Relaxed point defects in Fe21Al2B6 (Fm-3m)

Each is one defect in a periodic cell, named by the atoms that it adds and removes. Nearby atoms may have rearranged, and its site needn't be the most stable one. Unless it was free, the lattice is the bulk crystal's, which may come from another functional.

One interstitial B atom (Al8B25Fe84, net moment 199.3 μB), relaxed in r2SCAN with the lattice free:
117
Lattice="-0.026 10.6893 -0.026 -10.6893 0.026 -0.026 0.026 -0.026 10.6893" pbc="T T T"
Fe -8.796 1.853 0.002
B -10.669 2.917 -0.012
B -8.302 5.353 -0.027
Fe -7.199 7.199 -0.031
B -10.698 7.749 -0.041
B -5.354 8.301 -0.027
Fe -1.854 8.795 0.002
Fe -8.859 8.859 -0.041
Fe -10.695 10.694 -0.038
B -7.749 10.697 -0.041
B -2.918 10.668 -0.012
Fe -1.777 1.776 0.133
Fe -6.559 1.24 1.209
Fe -4.113 1.21 1.166
Fe -9.441 4.106 1.215
Fe -1.21 4.112 1.166
Fe -9.471 6.576 1.185
Fe -1.241 6.558 1.209
Fe -4.107 9.441 1.215
Fe -6.577 9.47 1.185
Fe -5.341 3.506 1.788
Fe -3.506 5.341 1.788
Fe -7.185 5.353 1.809
Fe -5.354 7.184 1.809
Fe -10.697 8.859 1.797
Fe -8.859 10.696 1.797
Fe -10.654 1.853 1.861
Fe -1.854 10.654 1.861
B -10.684 5.353 2.355
B -5.354 10.683 2.355
Al -2.619 2.618 2.629
Al -8.032 8.032 2.624
Al -7.982 2.689 2.674
Al -2.69 7.981 2.674
B -5.347 5.346 2.899
B -10.698 10.697 2.907
Fe -5.348 1.841 3.446
Fe -1.842 5.347 3.446
Fe -10.684 3.525 3.477
Fe -8.847 5.353 3.471
Fe -10.688 7.199 3.457
Fe -5.354 8.847 3.471
Fe -7.199 10.687 3.457
Fe -3.526 10.683 3.477
Fe -4.083 4.082 3.998
Fe -9.448 1.24 4.097
Fe -6.548 4.139 4.109
Fe -4.14 6.547 4.109
Fe -6.59 6.589 4.067
Fe -1.241 9.447 4.097
Fe -9.471 9.47 4.079
Fe -1.215 1.214 4.172
Fe -5.332 0.021 5.325
Fe -7.211 1.841 5.309
Fe -3.515 1.846 5.274
B -5.376 2.905 5.281
Fe -8.868 3.506 5.315
Fe -1.847 3.514 5.274
B -7.758 5.346 5.309
Fe -0.021 5.331 5.325
B -2.906 5.375 5.281
Fe -8.847 7.184 5.303
Fe -1.842 7.21 5.309
B -5.347 7.757 5.309
B -10.684 8.301 5.303
Fe -7.185 8.847 5.303
Fe -3.506 8.868 5.315
B -8.302 10.683 5.303
B -2.381 0.017 5.359
B -0.018 2.38 5.359
Fe -4.337 4.337 6.319
Fe -9.49 1.21 6.544
Fe -6.548 6.547 6.517
Fe -9.441 9.441 6.55
Fe -1.211 9.49 6.544
Fe -6.658 4.082 6.574
Fe -4.083 6.657 6.574
Fe -1.307 1.306 6.712
Fe -5.383 1.846 7.141
Fe -1.847 5.382 7.141
Fe -10.684 7.179 7.131
Fe -7.18 10.683 7.131
Fe -3.469 -0.005 7.188
Fe 0.004 3.468 7.188
Fe -8.868 5.341 7.15
Fe -5.341 8.868 7.15
Al -3.035 3.034 7.622
B -10.669 10.668 7.739
B -5.376 5.375 7.751
Al -8.027 2.618 8.038
Al -7.982 7.981 7.967
Al -2.619 8.027 8.038
B -5.298 0.017 8.276
B -0.018 5.297 8.276
B -1.848 1.847 8.809
Fe -5.383 3.515 8.81
Fe -7.211 5.347 8.815
Fe -3.515 5.382 8.81
Fe -5.348 7.21 8.815
Fe -10.654 8.795 8.803
Fe -8.796 10.654 8.803
Fe -10.523 1.776 8.88
Fe -1.777 10.523 8.88
Fe -6.485 1.214 9.442
Fe -3.945 1.306 9.35
Fe -1.307 3.944 9.35
Fe -9.49 4.112 9.446
Fe -1.215 6.484 9.442
Fe -9.448 6.558 9.415
Fe -6.559 9.447 9.415
Fe -4.113 9.49 9.446
B -5.298 2.38 10.639
Fe -5.332 5.331 10.635
B -2.381 5.297 10.639
Fe -7.154 3.499 10.662
Fe -3.469 3.468 10.661
Fe -3.5 7.153 10.662
